Relaxed surfaces of Ga2MoO6 (P42/mnm)

Miller indices refer to the conventional cell with roughly a = 4.6 Å, c = 9.0 Å. A slab's termination, or an adsorbate's site, needn't be the most stable one. Unless it was free, the lattice is the bulk crystal's, which may come from another functional.

A (001) slab (8 Ga, 4 Mo and 24 O atoms), relaxed in r2SCAN+rVV10:
36
Lattice="4.5664 0 0 0 4.5664 0 0 0 30.7403" pbc="T T F"
O 1.305 1.305 7.315
O 3.261 3.261 7.315
Ga 0 0 7.534
Mo 2.283 2.283 8.597
O 3.624 0.942 8.788
O 0.942 3.624 8.788
O 1.402 1.402 10.12
O 3.164 3.164 10.12
Ga 0 0 10.275
Ga 2.283 2.283 11.648
O 3.67 0.896 11.752
O 0.896 3.67 11.752
O 1.363 1.363 13.145
O 3.204 3.204 13.145
Mo 0 0 13.187
O 3.668 0.898 14.594
Ga 2.283 2.283 14.578
O 0.898 3.668 14.594
O 1.385 1.385 16.147
O 3.182 3.182 16.147
Ga 0 0 16.162
O 3.646 0.92 17.596
Mo 2.283 2.283 17.553
O 0.92 3.646 17.596
O 1.387 1.387 18.988
O 3.179 3.179 18.988
Ga 0 0 19.092
Ga 2.283 2.283 20.466
O 3.685 0.881 20.621
O 0.881 3.685 20.621
O 1.341 1.341 21.952
O 3.226 3.226 21.952
Mo 0 0 22.143
Ga 2.283 2.283 23.206
O 3.588 0.978 23.425
O 0.978 3.588 23.425

A (001) slab (12 Ga, 6 Mo and 36 O atoms), relaxed in r2SCAN+rVV10 with the first 24 atoms held:
54
Lattice="4.5664 0 0 0 4.5664 0 0 0 39.5828" pbc="T T F"
O 3.67 0.896 14.582
Ga 2.283 2.283 14.608
O 0.896 3.67 14.582
Ga 0 0 16.132
O 1.387 1.387 16.158
O 3.179 3.179 16.158
O 3.647 0.92 17.581
Mo 2.283 2.283 17.581
O 0.92 3.647 17.581
Ga 0 0 19.029
O 1.387 1.387 19.004
O 3.179 3.179 19.004
O 3.67 0.896 20.579
Ga 2.283 2.283 20.554
O 0.896 3.67 20.579
Mo 0 0 22.002
O 1.364 1.364 22.002
O 3.203 3.203 22.002
O 3.67 0.896 23.425
O 0.896 3.67 23.425
Ga 2.283 2.283 23.45
Ga 0 0 24.975
O 1.387 1.387 25
O 3.179 3.179 25
O 1.305 1.305 7.315
O 3.261 3.261 7.315
Ga 0 0 7.53
Mo 2.283 2.283 8.598
O 3.624 0.942 8.785
O 0.942 3.624 8.785
O 1.403 1.403 10.12
O 3.164 3.164 10.12
Ga 0 0 10.267
O 3.67 0.897 11.745
Ga 2.283 2.283 11.656
O 0.897 3.67 11.745
Mo 0 0 13.173
O 1.364 1.364 13.151
O 3.203 3.203 13.151
O 3.647 0.92 26.432
Mo 2.283 2.283 26.409
O 0.92 3.647 26.432
O 1.386 1.386 27.838
O 3.18 3.18 27.838
Ga 0 0 27.927
Ga 2.283 2.283 29.316
O 3.686 0.88 29.463
O 0.88 3.686 29.463
O 1.341 1.341 30.798
O 3.225 3.225 30.798
Mo 0 0 30.985
Ga 2.283 2.283 32.053
O 3.588 0.978 32.268
O 0.978 3.588 32.268
